Relaxed point defects in InBi3Se6 (Pm)

Each is one defect in a periodic cell, named by the atoms that it adds and removes. Nearby atoms may have rearranged, and its site needn't be the most stable one. Unless it was free, the lattice is the bulk crystal's, which may come from another functional.

One Se vacancy (Bi15In5Se29, charge +2), loosely relaxed in r2SCAN+rVV10:
49
Lattice="-7.1168 8.1769 -0.0042 4.7494 4.0885 9.6825 2.3674 8.1769 -9.6783" pbc="T T T"
Bi 1.218 10.189 -7.784
In -2.184 12.27 -7.654
Se -3.467 14.299 -6.411
Se 0.007 8.187 -6.291
Se 0.054 12.221 -6.208
Se 2.385 12.217 -3.552
Se -4.777 12.286 -3.559
Se -1.228 6.152 -3.465
Se -1.279 14.342 -3.49
Se -1.256 18.395 -3.476
Se -1.276 10.237 -3.434
Bi 1.23 14.314 -2.08
Bi -5.92 10.177 -2.014
Bi 1.138 6.081 -1.889
Bi -2.398 8.175 -1.89
Bi 1.134 10.284 -1.874
Bi -2.469 12.282 -1.939
Bi 4.725 12.252 -1.914
Bi -2.272 16.356 -1.83
Se 0.141 4.2 -0.154
Se -0.116 16.299 -0.174
Se -7.042 8.165 -0.052
Se 0.162 12.152 -0.143
Se 0.064 8.172 0.032
Se -3.734 6.088 0.128
Se -3.689 10.243 0.107
Se 3.435 10.248 0.115
Se 3.389 14.388 0.099
Se 3.424 6.117 0.161
In -4.72 8.153 1.833
In 2.451 4.072 1.942
Bi -1.157 6.154 1.936
In 2.364 8.163 1.882
Bi -1.181 10.187 1.936
Bi 5.965 10.212 1.868
In 2.43 12.247 1.88
Bi -1.205 14.3 1.958
Se 1.318 14.3 3.25
Se 1.29 1.996 3.266
Se 1.293 6.108 3.293
Se 1.321 10.219 3.282
Se 4.691 8.148 3.376
Se -2.448 8.159 3.398
Se -2.402 12.247 3.454
Se 0.025 8.2 6.051
Se 0.068 12.257 6.101
Se 3.498 6.118 6.176
Bi 2.312 8.142 7.695
Bi -1.14 10.248 7.672

One Se vacancy (Bi15In5Se29, charge -2), loosely relaxed in r2SCAN+rVV10:
49
Lattice="-7.1168 8.1769 -0.0042 4.7494 4.0885 9.6825 2.3674 8.1769 -9.6783" pbc="T T T"
Bi 1.488 10.243 -7.763
In -2.308 12.241 -7.83
Se 0.06 8.206 -6.337
Se -0.006 12.222 -6.35
Se -3.489 14.101 -6.318
Se 2.436 8.169 -3.57
Se 2.359 12.241 -3.643
Se -1.219 6.145 -3.535
Se -1.265 10.218 -3.47
Se -4.727 12.242 -3.522
Se -1.184 14.336 -3.492
Se -1.306 18.372 -3.509
Bi 1.166 6.135 -1.972
Bi 1.203 10.238 -1.995
Bi 1.228 14.304 -2.027
Bi -2.442 8.186 -1.863
Bi -5.949 10.224 -1.947
Bi -2.423 12.221 -1.858
Bi 4.745 12.254 -1.93
Bi -2.39 16.313 -1.9
Se -0.049 4.124 -0.143
Se 0.124 12.273 -0.059
Se 0.101 8.182 -0.034
Se -3.611 10.229 -0.033
Se 0.118 16.303 -0.034
Se -3.75 6.15 0.09
Se 3.396 6.113 0.146
Se 3.45 10.226 0.08
Se 3.612 14.299 0.153
In 2.481 12.269 1.849
Bi -1.178 6.218 1.946
In 2.374 8.182 1.852
Bi -1.198 10.249 1.904
Bi 6.019 10.166 1.918
Bi -1.207 14.246 1.897
In 2.13 3.929 2.123
In -4.966 8.375 2.13
Se 1.325 10.263 3.233
Se 1.344 14.269 3.223
Se 1.216 6.325 3.376
Se 4.667 8.133 3.361
Se -2.378 8.22 3.426
Se -2.377 12.24 3.456
Se -0.026 8.239 6.092
Se 0.03 12.274 6.142
Se 3.482 6.131 6.173
Bi 2.36 8.228 7.743
Bi -1.179 10.21 7.71
Se 4.685 4.076 9.568

One Se vacancy (Bi15In5Se29, charge +1, atomic moments summing to 0.6 μB), relaxed in r2SCAN+rVV10:
49
Lattice="-7.1168 8.1769 -0.0042 4.7494 4.0885 9.6825 2.3674 8.1769 -9.6783" pbc="T T T"
Bi 1.218 10.222 -7.814
In -2.263 12.274 -7.712
Se -3.475 14.314 -6.397
Se -0.022 8.185 -6.322
Se -0.008 12.229 -6.243
Se -1.193 6.168 -3.469
Se 2.376 12.204 -3.538
Se -4.742 12.317 -3.532
Se -1.291 14.334 -3.479
Se -1.286 18.38 -3.469
Se -1.243 10.215 -3.444
Bi -5.918 10.225 -1.982
Bi 1.201 14.302 -2.028
Bi 1.221 6.198 -1.909
Bi -2.402 8.167 -1.917
Bi 1.207 10.164 -1.913
Bi -2.423 12.265 -1.937
Bi 4.713 12.259 -1.928
Bi -2.392 16.342 -1.851
Se 0.133 4.179 -0.112
Se 0.174 12.154 -0.099
Se -0.065 16.317 -0.125
Se -7.042 8.174 -0.045
Se 0.078 8.165 0.036
Se -3.728 6.099 0.12
Se 3.43 6.124 0.146
Se -3.687 10.236 0.113
Se 3.439 10.225 0.112
Se 3.409 14.376 0.081
In -4.722 8.159 1.847
In 2.427 4.066 1.922
Bi -1.171 6.133 1.928
In 2.378 8.155 1.902
Bi -1.173 10.201 1.935
Bi 5.965 10.215 1.871
In 2.413 12.253 1.871
Bi -1.169 14.287 1.904
Se 1.286 2.005 3.27
Se 1.287 6.097 3.296
Se 1.316 10.215 3.289
Se 1.309 14.304 3.259
Se 4.703 8.136 3.365
Se -2.449 8.157 3.393
Se -2.411 12.255 3.425
Se 0.032 8.186 6.091
Se 0.045 12.265 6.119
Se 3.508 6.13 6.182
Bi 2.352 8.164 7.718
Bi -1.171 10.226 7.682

One Se vacancy (Bi15In5Se29, charge -1, atomic moments summing to 0.7 μB), loosely relaxed in r2SCAN+rVV10:
49
Lattice="-7.1168 8.1769 -0.0042 4.7494 4.0885 9.6825 2.3674 8.1769 -9.6783" pbc="T T T"
Bi 1.319 10.25 -7.781
In -2.353 12.28 -7.814
Se 0.003 8.199 -6.316
Se -0.054 12.245 -6.33
Se -3.469 14.247 -6.345
Se 2.388 12.249 -3.602
Se -1.216 6.138 -3.521
Se 2.445 8.187 -3.549
Se -1.237 10.218 -3.479
Se -4.7 12.27 -3.545
Se -1.17 14.341 -3.474
Se -1.293 18.378 -3.504
Bi 1.19 6.136 -1.963
Bi -5.935 10.232 -1.976
Bi 1.212 10.234 -1.967
Bi 1.225 14.307 -1.997
Bi -2.418 8.183 -1.894
Bi -2.398 12.221 -1.884
Bi 4.76 12.255 -1.928
Bi -2.388 16.326 -1.883
Se -0.01 4.107 -0.111
Se 0.099 8.174 -0.023
Se -3.616 10.239 -0.033
Se 0.125 12.276 -0.028
Se 0.124 16.319 -0.005
Se -3.727 6.146 0.084
Se 3.408 6.107 0.14
Se 3.447 10.231 0.103
Se 3.618 14.304 0.186
Bi -1.195 6.184 1.903
In 2.374 8.153 1.862
Bi -1.193 10.236 1.892
Bi 5.989 10.198 1.913
In 2.425 12.257 1.888
Bi -1.211 14.265 1.901
In -4.895 8.382 2.025
In 2.172 3.861 2.082
Se 1.316 14.293 3.25
Se 1.231 6.199 3.326
Se 1.307 10.217 3.257
Se -2.426 8.203 3.382
Se 4.671 8.156 3.369
Se -2.44 12.223 3.416
Se -0.014 8.209 6.098
Se 0.035 12.268 6.128
Se 3.496 6.127 6.164
Bi 2.364 8.212 7.733
Bi -1.179 10.217 7.7
Se -2.349 12.268 9.605

One Se vacancy (Bi15In5Se29, charge -3, atomic moments summing to 0.7 μB), loosely relaxed in r2SCAN+rVV10:
49
Lattice="-7.1168 8.1769 -0.0042 4.7494 4.0885 9.6825 2.3674 8.1769 -9.6783" pbc="T T T"
In -2.322 12.252 -7.874
Bi 1.402 10.242 -7.621
Se -3.513 14.102 -6.357
Se -0.029 8.172 -6.344
Se -0.071 12.267 -6.322
Se 2.405 8.171 -3.579
Se 2.382 12.243 -3.634
Se -1.223 6.117 -3.519
Se -1.253 10.228 -3.499
Se -4.749 12.231 -3.534
Se -1.254 14.353 -3.524
Se -1.284 18.395 -3.508
Bi 1.151 6.109 -1.956
Bi 1.206 10.233 -2.01
Bi 1.232 14.313 -2.023
Bi -2.432 8.201 -1.879
Bi -5.939 10.222 -1.919
Bi -2.424 12.231 -1.894
Bi 4.766 12.257 -1.919
Bi -2.41 16.295 -1.911
Se -0.009 4.102 -0.101
Se -3.563 10.228 -0.079
Se 0.103 12.269 -0.071
Se 0.09 16.326 -0.057
Se 0.109 8.177 -0.031
Se 3.461 14.318 0.043
Se -3.703 6.137 0.06
Se 3.433 6.142 0.094
Se 3.434 10.228 0.06
In 2.379 8.159 1.845
In 2.442 12.272 1.809
Bi -1.19 10.242 1.919
Bi 6.013 10.179 1.888
Bi -1.197 14.246 1.885
Bi -1.148 6.209 1.967
In 2.15 3.809 2.192
In -4.943 8.464 2.187
Se 1.334 10.25 3.214
Se 1.337 14.285 3.205
Se 4.668 8.13 3.344
Se 1.243 6.301 3.383
Se -2.307 8.208 3.465
Se -2.29 12.254 3.482
Se 0.017 8.238 6.122
Se 0.048 12.285 6.137
Se 3.504 6.121 6.192
Bi -1.174 10.228 7.718
Bi 2.37 8.218 7.805
Se 4.714 4.087 9.606

One Bi vacancy (Bi14In5Se30, charge -3), relaxed in r2SCAN+rVV10:
49
Lattice="-7.1168 8.1769 -0.0042 4.7494 4.0885 9.6825 2.3674 8.1769 -9.6783" pbc="T T T"
In -2.443 12.24 -7.866
Bi 1.168 10.24 -7.795
Se -3.445 14.324 -6.394
Se -0.097 8.16 -6.301
Se -0.135 12.252 -6.317
Se 2.426 12.239 -3.554
Se -4.688 12.305 -3.561
Se -1.257 6.135 -3.465
Se 2.424 8.173 -3.509
Se -1.222 10.222 -3.463
Se -1.22 14.354 -3.416
Se -1.244 18.354 -3.404
Bi 1.275 6.23 -2.019
Bi 1.289 10.119 -2.022
Bi 4.764 12.143 -1.962
Bi -2.309 12.371 -1.98
Bi 1.109 14.293 -1.996
Bi -2.406 8.181 -1.917
Bi -5.907 10.269 -1.944
Se 0.044 4.079 0.008
Se -7.007 8.192 -0.006
Se 0.1 8.166 0.014
Se 0.073 12.262 0.02
Se 0.178 16.368 0.046
Se -3.632 6.174 0.109
Se -3.684 10.19 0.116
Se 3.438 10.247 0.139
Se 3.486 14.344 0.123
Se 3.393 6.086 0.159
In 2.416 12.193 1.83
Bi -1.159 14.299 1.846
In 2.402 4.152 1.865
Bi -1.205 6.123 1.906
In -4.733 8.193 1.857
In 2.375 8.155 1.86
Bi -1.172 10.226 1.903
Bi 5.939 10.219 1.889
Se 1.335 2.08 3.261
Se 1.278 6.139 3.327
Se 1.272 10.188 3.301
Se 1.303 14.24 3.259
Se -2.453 8.173 3.397
Se 4.666 8.178 3.37
Se -2.404 12.274 3.383
Se -0.003 8.173 6.143
Se 3.516 6.16 6.23
Se 0.03 12.306 6.155
Bi -1.288 10.207 7.688
Bi 2.337 8.168 7.795

One In vacancy (Bi15In4Se30, charge -3), relaxed in r2SCAN+rVV10:
49
Lattice="-7.1168 8.1769 -0.0042 4.7494 4.0885 9.6825 2.3674 8.1769 -9.6783" pbc="T T T"
In -2.398 12.268 -7.784
Bi 1.314 10.237 -7.705
Se -3.463 14.226 -6.411
Se -0.038 8.174 -6.298
Se -0.108 12.266 -6.303
Se 2.39 8.176 -3.574
Se 2.346 12.297 -3.565
Se -1.29 10.209 -3.462
Se -4.757 12.248 -3.53
Se -1.239 14.35 -3.513
Se -1.239 18.41 -3.5
Se -1.266 6.157 -3.436
Bi 1.185 6.139 -1.956
Bi 1.204 10.255 -1.978
Bi 1.192 14.299 -1.984
Bi -2.377 16.334 -1.974
Bi -5.948 10.23 -1.894
Bi -2.433 12.217 -1.862
Bi 4.798 12.277 -1.89
Bi -2.432 8.177 -1.839
Se 0.091 12.272 -0.061
Se 0.112 4.103 -0.009
Se -3.657 6.051 0.016
Se 0.097 8.179 -0.01
Se -3.627 10.341 0.043
Se 0.045 16.34 -0.019
Se 3.442 6.156 0.08
Se 3.411 10.229 0.071
Se 3.408 14.318 0.092
In 2.439 12.237 1.839
In 2.316 4.032 1.926
In 2.394 8.203 1.851
Bi -1.241 10.152 1.941
Bi 6.081 10.219 1.94
Bi -1.187 14.28 1.878
Bi -1.253 6.228 1.976
Se 1.304 6.167 3.242
Se 1.29 14.233 3.248
Se 1.268 2.089 3.327
Se 1.324 10.24 3.253
Se 4.661 8.137 3.357
Se -2.459 12.246 3.377
Se -2.34 8.203 3.474
Se 0.08 8.211 6.147
Se 3.539 6.113 6.213
Se 0.04 12.262 6.177
Bi -1.168 10.229 7.768
Bi 2.306 8.214 7.856
Se -2.393 12.247 9.591

One interstitial Se atom (Bi15In5Se31, charge -2), loosely relaxed in r2SCAN+rVV10:
51
Lattice="-7.1168 8.1769 -0.0042 4.7494 4.0885 9.6825 2.3674 8.1769 -9.6783" pbc="T T T"
In -2.353 12.142 -7.882
Bi 1.184 10.192 -7.783
Se -0.034 8.15 -6.265
Se -0.14 12.258 -6.342
Se -3.499 14.13 -6.317
Se 2.024 12.291 -3.626
Se 2.421 8.241 -3.504
Se -4.634 12.249 -3.472
Se -1.255 6.123 -3.403
Se -1.218 10.177 -3.399
Se -1.24 14.342 -3.339
Bi 1.232 6.137 -1.935
Bi -2.413 8.126 -1.861
Bi -5.902 10.222 -1.928
Bi 1.172 10.219 -1.897
Bi 1.209 14.325 -1.909
Bi -2.327 16.629 -1.941
Bi -2.374 12.298 -1.771
Se 5.215 11.451 -1.329
Se -0.048 8.138 -0.08
Se 0.153 4.044 -0.015
Se 0.074 16.317 0.048
Se -3.657 6.031 0.055
Se 3.487 6.103 0.072
Se -3.556 10.286 0.125
Se 0.114 12.252 0.095
Se 3.471 14.272 0.167
Se -6.5 8.285 0.397
Se 3.12 9.878 0.546
In 2.436 4.102 1.718
Bi -1.24 6.014 1.711
Bi 5.976 10.269 1.83
Bi -1.131 10.171 1.868
Bi -1.149 14.342 1.908
In 2.364 12.123 2.008
In -4.737 8.12 2.279
In 2.447 8.282 2.496
Se 1.302 6.067 3.262
Se -2.323 7.99 3.294
Se -2.438 12.221 3.334
Se 1.293 14.231 3.317
Se 1.297 2.184 3.378
Se 4.92 8.244 3.524
Se 1.135 10.281 3.634
Se -3.224 9.561 5.679
Bi 2.478 3.891 5.767
Se 3.72 6.439 6.116
Se -0.103 12.249 6.175
Se 0.026 8.212 6.278
Bi -1.472 10.373 7.753
Bi 2.306 8.118 7.865

One interstitial Se atom (Bi15In5Se31, charge -1, atomic moments summing to 0.7 μB), loosely relaxed in r2SCAN+rVV10:
51
Lattice="-7.1168 8.1769 -0.0042 4.7494 4.0885 9.6825 2.3674 8.1769 -9.6783" pbc="T T T"
In -2.365 12.151 -7.884
Bi 1.148 10.192 -7.76
Se -0.151 12.27 -6.342
Se -3.476 14.17 -6.337
Se -0.043 8.145 -6.232
Se 2 12.319 -3.658
Se 2.409 8.216 -3.525
Se -1.25 6.119 -3.384
Se -1.179 10.18 -3.389
Se -4.637 12.249 -3.447
Se -1.218 14.244 -3.366
Bi -2.345 16.48 -1.993
Bi 1.235 6.138 -1.92
Bi -2.367 8.146 -1.853
Bi -5.902 10.211 -1.897
Bi 1.222 10.222 -1.887
Bi 1.221 14.307 -1.876
Bi -2.363 12.264 -1.766
Se 5.172 11.257 -1.586
Se -0.03 8.16 -0.052
Se 0.083 16.333 0.035
Se 0.107 4.106 0.056
Se -3.665 6.097 0.106
Se 3.498 6.106 0.067
Se 0.125 12.231 0.112
Se 3.483 14.248 0.149
Se -3.586 10.243 0.17
Se -6.658 8.275 0.32
Se 3.163 9.896 0.55
In 2.449 4.099 1.71
Bi -1.231 6.052 1.792
Bi -1.115 10.191 1.915
Bi 5.976 10.253 1.883
Bi -1.13 14.347 1.909
In 2.376 12.134 2.014
In -4.762 8.136 2.127
In 2.485 8.307 2.51
Se 1.286 2.176 3.344
Se 1.319 6.078 3.262
Se -2.427 12.261 3.344
Se 1.303 14.245 3.323
Se -2.41 8.092 3.428
Se 4.938 8.222 3.562
Se 1.147 10.289 3.652
Bi 2.385 3.991 5.603
Se -3.209 9.559 5.632
Se 3.682 6.446 6.167
Se -0.084 12.29 6.187
Se 0.054 8.191 6.285
Bi -1.371 10.327 7.742
Bi 2.32 8.13 7.898

One interstitial Bi atom (Bi16In5Se30, charge +5), loosely relaxed in r2SCAN+rVV10:
51
Lattice="-7.1168 8.1769 -0.0042 4.7494 4.0885 9.6825 2.3674 8.1769 -9.6783" pbc="T T T"
Bi 1.023 10.205 -7.958
In -2.106 12.129 -7.432
Se -3.439 14.456 -6.51
Se -0.057 8.283 -6.28
Se 0.151 12.218 -6.11
Se 2.911 7.125 -4.405
Bi 3.11 9.859 -4.389
Se -1.222 6.159 -3.488
Se -4.79 12.177 -3.509
Se 2.275 12.46 -3.47
Se -1.386 18.431 -3.476
Se -1.255 10.196 -3.395
Se -1.16 14.3 -3.405
Bi 1.148 6.066 -1.962
Bi -2.372 8.173 -1.899
Bi -5.934 10.181 -1.907
Bi -2.463 12.266 -1.923
Bi 1.18 14.465 -1.877
Bi 4.716 12.362 -1.829
Bi -2.309 16.234 -1.786
Bi 1.016 10.369 -1.653
Se 0.205 4.246 -0.089
Se 7.009 12.243 -0.059
Se -0.186 16.397 -0.098
Se 0.078 12.266 0.014
Se 3.478 6.196 0.106
Se 0.118 8.198 0.073
Se -3.635 10.252 0.143
Se 3.408 10.284 0.188
Se 3.345 14.36 0.214
Se -3.918 5.983 0.294
In 2.603 4.297 1.837
In -4.262 8.165 1.825
In 2.335 8.247 1.94
Bi 5.769 10.288 1.856
Bi -1.049 6.123 2.007
Bi -1.11 10.25 2.045
In 2.326 12.286 1.979
Bi -1.219 14.398 2.051
Se 1.36 2.019 2.799
Se 1.339 6.129 3.347
Se 4.632 8.21 3.45
Se 1.312 10.264 3.416
Se 1.254 14.328 3.427
Se -2.414 12.296 3.496
Se -2.286 8.156 3.554
Se 3.516 6.176 6.219
Se 0.035 8.257 6.187
Se 0.056 12.258 6.209
Bi 2.384 8.192 7.71
Bi -1.125 10.271 7.818

One interstitial Bi atom (Bi16In5Se30, charge +3), loosely relaxed in r2SCAN+rVV10:
51
Lattice="-7.1168 8.1769 -0.0042 4.7494 4.0885 9.6825 2.3674 8.1769 -9.6783" pbc="T T T"
In -2.449 12.228 -7.877
Bi 1.205 10.261 -7.812
Se -3.487 14.28 -6.474
Se -0.003 8.157 -6.353
Se -0.132 12.276 -6.397
Se 2.452 8.166 -3.685
Se -1.21 10.162 -3.711
Se -4.673 12.242 -3.728
Se 2.374 12.276 -3.694
Se -1.171 14.329 -3.638
Se -1.259 6.058 -3.479
Bi 1.186 10.178 -2.163
Bi -2.303 12.21 -2.157
Bi 1.308 6.084 -2.113
Bi -2.489 8.219 -2.103
Bi -5.862 10.292 -2.059
Bi 4.642 12.251 -2.087
Bi -2.318 16.337 -2.104
Bi 1.184 14.242 -1.989
Se -0.049 8.151 -0.259
Se -3.588 14.128 -0.153
Se -6.987 8.191 -0.074
Se 3.499 10.417 -0.112
Se 0.099 12.237 -0.112
Se 0.112 16.35 -0.111
Se 0.154 4.129 -0.041
Se -3.685 6.182 0.026
Se -3.657 10.189 -0.04
Se 3.431 14.32 0.045
Bi 2.354 8.141 1.338
Bi -1.27 10.163 1.747
Bi -1.109 14.196 1.728
In 2.442 4.032 1.761
Bi -1.304 6.162 1.802
In -4.826 8.19 1.845
Bi 5.972 10.274 1.76
In 2.518 12.279 1.817
Se 1.255 10.211 3.15
Se 1.293 2.092 3.234
Se 1.269 6.136 3.167
Se 4.699 8.147 3.245
Se 1.28 14.219 3.196
Se -2.505 8.188 3.301
Se -2.441 12.233 3.253
In 2.349 8.198 4.641
Se -0.056 12.322 5.993
Se -3.585 10.252 6.068
Se 3.509 6.265 6.199
Se 0.118 8.199 6.188
Bi -1.216 10.334 7.674
Bi 2.379 8.205 8.075

One interstitial Bi atom (Bi16In5Se30, charge +4, atomic moments summing to 0.7 μB), loosely relaxed in r2SCAN+rVV10:
51
Lattice="-7.1168 8.1769 -0.0042 4.7494 4.0885 9.6825 2.3674 8.1769 -9.6783" pbc="T T T"
Bi 1.019 10.213 -7.959
In -2.241 12.166 -7.564
Se -3.402 14.316 -6.49
Se -0.017 8.26 -6.23
Se 0.069 12.234 -6.197
Bi 3.029 10.004 -4.452
Se 2.792 7.375 -3.901
Se -1.214 6.162 -3.509
Se -4.776 12.22 -3.51
Se -1.465 18.416 -3.489
Se -1.214 10.263 -3.423
Se 2.266 12.541 -3.408
Se -1.177 14.344 -3.398
Bi 1.118 6.082 -1.91
Bi -2.363 8.198 -1.934
Bi -5.913 10.198 -1.917
Bi -2.449 12.263 -1.924
Bi 4.717 12.356 -1.812
Bi 1.138 14.524 -1.831
Bi -2.34 16.248 -1.766
Bi 1.038 10.385 -1.634
Se 7.038 12.234 -0.063
Se 0.119 4.143 -0.03
Se 0.12 8.203 0.036
Se 0.077 12.272 0.019
Se -0.079 16.43 0.002
Se -3.724 6.072 0.058
Se 3.456 6.197 0.123
Se -3.612 10.212 0.098
Se 3.414 10.299 0.217
Se 3.344 14.373 0.209
In 2.579 4.25 1.799
In -4.351 8.004 1.813
In 2.378 8.219 1.948
Bi 5.9 10.28 1.916
Bi -1.054 6.098 1.979
Bi -1.142 10.223 2.013
In 2.375 12.247 2.03
Bi -1.185 14.379 2.053
Se 1.385 1.952 2.709
Se 1.339 6.091 3.328
Se 1.293 10.212 3.403
Se 1.275 14.288 3.423
Se -2.327 8.136 3.509
Se 4.672 8.196 3.461
Se -2.43 12.263 3.462
Se 3.534 6.127 6.201
Se 0.023 8.249 6.174
Se 0.053 12.273 6.181
Bi 2.402 8.182 7.672
Bi -1.09 10.278 7.814

One interstitial Bi atom (Bi16In5Se30, charge +2, atomic moments summing to 0.7 μB), relaxed in r2SCAN+rVV10:
51
Lattice="-7.1168 8.1769 -0.0042 4.7494 4.0885 9.6825 2.3674 8.1769 -9.6783" pbc="T T T"
In -2.426 12.24 -7.893
Bi 1.211 10.244 -7.811
Se -3.484 14.27 -6.476
Se -0.028 8.14 -6.367
Se -0.122 12.273 -6.389
Se 2.432 8.14 -3.677
Se -1.214 10.164 -3.693
Se -4.702 12.24 -3.706
Se 2.391 12.287 -3.691
Se -1.174 14.322 -3.654
Se -1.277 6.099 -3.503
Bi -2.321 12.228 -2.162
Bi 1.265 6.08 -2.096
Bi -2.462 8.235 -2.067
Bi 1.193 10.196 -2.148
Bi 4.673 12.259 -2.09
Bi -2.333 16.331 -2.114
Bi -5.873 10.266 -2.025
Bi 1.184 14.261 -2
Se -0.028 8.161 -0.233
Se -3.577 14.154 -0.17
Se 0.079 4.112 -0.063
Se -6.986 8.207 -0.056
Se 3.506 10.394 -0.125
Se 0.097 12.22 -0.141
Se 0.115 16.353 -0.118
Se -3.678 6.159 0.031
Se -3.66 10.223 -0.031
Se 3.445 14.33 0.03
Bi 2.381 8.148 1.351
Bi -1.113 14.227 1.734
In 2.455 3.998 1.8
Bi -1.285 6.157 1.816
In -4.82 8.18 1.843
Bi -1.258 10.197 1.756
Bi 5.976 10.253 1.768
In 2.491 12.289 1.789
Se 1.289 6.095 3.139
Se 1.254 10.241 3.127
Se 4.742 8.134 3.235
Se 1.292 14.248 3.179
Se 1.277 2.043 3.26
Se -2.503 8.199 3.295
Se -2.4 12.254 3.286
In 2.306 8.187 4.647
Se -0.02 12.319 6.019
Se -3.581 10.26 6.062
Se 3.532 6.235 6.194
Se 0.013 8.212 6.162
Bi -1.214 10.31 7.672
Bi 2.389 8.207 8.036

One interstitial In atom (Bi15In6Se30, charge +3), loosely relaxed in r2SCAN+rVV10:
51
Lattice="-7.1168 8.1769 -0.0042 4.7494 4.0885 9.6825 2.3674 8.1769 -9.6783" pbc="T T T"
Bi 1.103 10.156 -7.807
In -2.293 12.224 -7.773
Se -3.434 14.408 -6.534
Se -0.054 12.226 -6.288
Se -0.12 8.181 -6.244
In -2.392 16.353 -4.937
Se -4.729 12.295 -3.578
Se 2.344 12.295 -3.567
Se -1.176 6.137 -3.505
Se -1.219 10.253 -3.492
Se 2.494 8.196 -3.383
Se -1.243 14.42 -3.354
Se -1.258 18.321 -3.375
Bi -5.919 10.18 -2.06
Bi -2.327 8.167 -1.972
Bi 4.64 12.304 -1.969
Bi 1.198 6.072 -1.869
Bi 1.153 10.325 -1.888
Bi -2.472 12.219 -1.943
Bi 1.263 14.372 -1.931
Bi -2.36 16.379 -1.501
Se 0.143 4.068 0.039
Se -3.637 6.058 0.007
Se 0.113 8.171 0.022
Se -3.647 10.314 0.014
Se 0.105 12.273 0.034
Se 3.449 14.269 0.104
Se 0.168 16.382 0.075
Se 3.444 6.139 0.162
Se 3.424 10.269 0.159
In -4.77 8.15 1.412
In 2.478 4.103 1.909
Bi -1.099 6.015 1.853
In 2.3 8.153 1.935
Bi 5.817 10.246 1.924
Bi -1.145 10.293 1.865
In 2.306 12.294 1.98
Bi -1.165 14.35 1.993
Se 1.311 1.927 3.126
Se -2.569 8.154 3.176
Se 1.282 6.056 3.323
Se 1.258 10.209 3.331
Se 4.621 8.187 3.416
Se -2.404 12.248 3.431
Se 1.296 14.363 3.367
Se 3.524 6.088 6.115
Se 0.081 8.155 6.09
Se 0.084 12.253 6.103
Bi 2.425 8.144 7.655
Bi -1.069 10.19 7.706
Se -2.325 12.24 9.569

One interstitial In atom (Bi15In6Se30, charge +1), loosely relaxed in r2SCAN+rVV10:
51
Lattice="-7.1168 8.1769 -0.0042 4.7494 4.0885 9.6825 2.3674 8.1769 -9.6783" pbc="T T T"
Bi 1.211 10.238 -7.69
In -2.366 12.21 -7.676
Se -3.448 14.254 -6.293
Se -0.089 8.152 -6.235
Se -0.046 12.307 -6.244
Bi -2.419 8.168 -3.96
Se -1.007 5.717 -3.58
Se -0.99 10.638 -3.553
Se 2.41 8.165 -3.481
Se -4.65 12.244 -3.449
Se 2.464 12.294 -3.44
Se -1.225 14.38 -3.383
Se -1.258 18.386 -3.375
Bi 1.227 6.111 -1.9
Bi -5.918 10.222 -1.862
Bi 1.238 10.242 -1.885
Bi 1.217 14.33 -1.866
Bi 4.732 12.24 -1.807
Bi -2.349 12.282 -1.848
Bi -2.414 16.351 -1.844
In -2.331 8.171 -1.124
Se 0.065 8.187 0.044
Se 0.132 4.092 0.128
Se -6.986 8.189 0.123
Se -3.628 10.165 0.128
Se 0.124 12.244 0.052
Se 0.14 16.349 0.108
Se -3.666 6.219 0.186
Se 3.388 6.177 0.244
Se 3.432 10.182 0.24
Se 3.437 14.344 0.215
In 2.387 12.238 1.838
Bi -1.207 14.26 1.906
In 2.263 4.169 2.005
Bi -1.164 6.165 2.014
In -4.79 8.162 2.006
Bi -1.223 10.24 2.004
Bi 5.979 10.179 1.98
In 2.483 8.163 2.08
Se 1.269 14.225 3.343
Se 1.28 2.049 3.39
Se 1.287 10.231 3.36
Se -2.567 12.259 3.396
Se 1.261 6.19 3.456
Se 4.791 8.095 3.473
Se -2.476 8.193 3.472
Se -0.486 12.284 6.022
Se 0.042 8.231 6.233
Se 3.477 6.109 6.346
Bi 2.347 8.177 7.832
Bi -1.192 10.245 7.817

One interstitial In atom (Bi15In6Se30, charge +2, atomic moments summing to 0.7 μB), relaxed in r2SCAN+rVV10:
51
Lattice="-7.1168 8.1769 -0.0042 4.7494 4.0885 9.6825 2.3674 8.1769 -9.6783" pbc="T T T"
Bi 1.121 10.178 -7.818
In -2.289 12.21 -7.763
Se -3.426 14.357 -6.53
Se -0.12 8.194 -6.263
Se -0.024 12.245 -6.284
In -2.406 16.345 -4.935
Se -4.704 12.292 -3.572
Se -1.173 6.135 -3.52
Se -1.215 10.271 -3.488
Se 2.374 12.307 -3.538
Se 2.412 8.213 -3.397
Se -1.277 18.358 -3.363
Se -1.247 14.4 -3.344
Bi -2.339 8.162 -1.973
Bi -5.913 10.188 -2.05
Bi 1.192 6.085 -1.889
Bi 1.161 10.312 -1.891
Bi -2.457 12.231 -1.926
Bi 4.668 12.318 -1.922
Bi 1.246 14.36 -1.914
Bi -2.373 16.383 -1.522
Se 0.12 4.046 -0.019
Se -3.614 6.09 -0.024
Se 0.125 8.174 0.002
Se -3.636 10.272 0.012
Se 0.133 12.298 0.062
Se 3.445 14.321 0.106
Se 0.107 16.373 0.054
Se 3.442 6.135 0.161
Se 3.431 10.261 0.155
In -4.754 8.149 1.448
Bi -1.122 6.036 1.825
In 2.464 4.092 1.896
In 2.319 8.143 1.935
Bi -1.152 10.263 1.86
Bi 5.837 10.252 1.916
In 2.302 12.281 1.982
Bi -1.161 14.337 1.989
Se 1.305 1.965 3.152
Se -2.496 8.139 3.202
Se 1.27 6.06 3.303
Se 1.255 10.185 3.326
Se 4.639 8.193 3.412
Se -2.411 12.228 3.418
Se 1.286 14.337 3.375
Se 3.528 6.093 6.124
Se 0.047 8.158 6.091
Se 0.072 12.231 6.108
Bi 2.41 8.155 7.649
Bi -1.088 10.184 7.714
Se -2.314 12.25 9.594
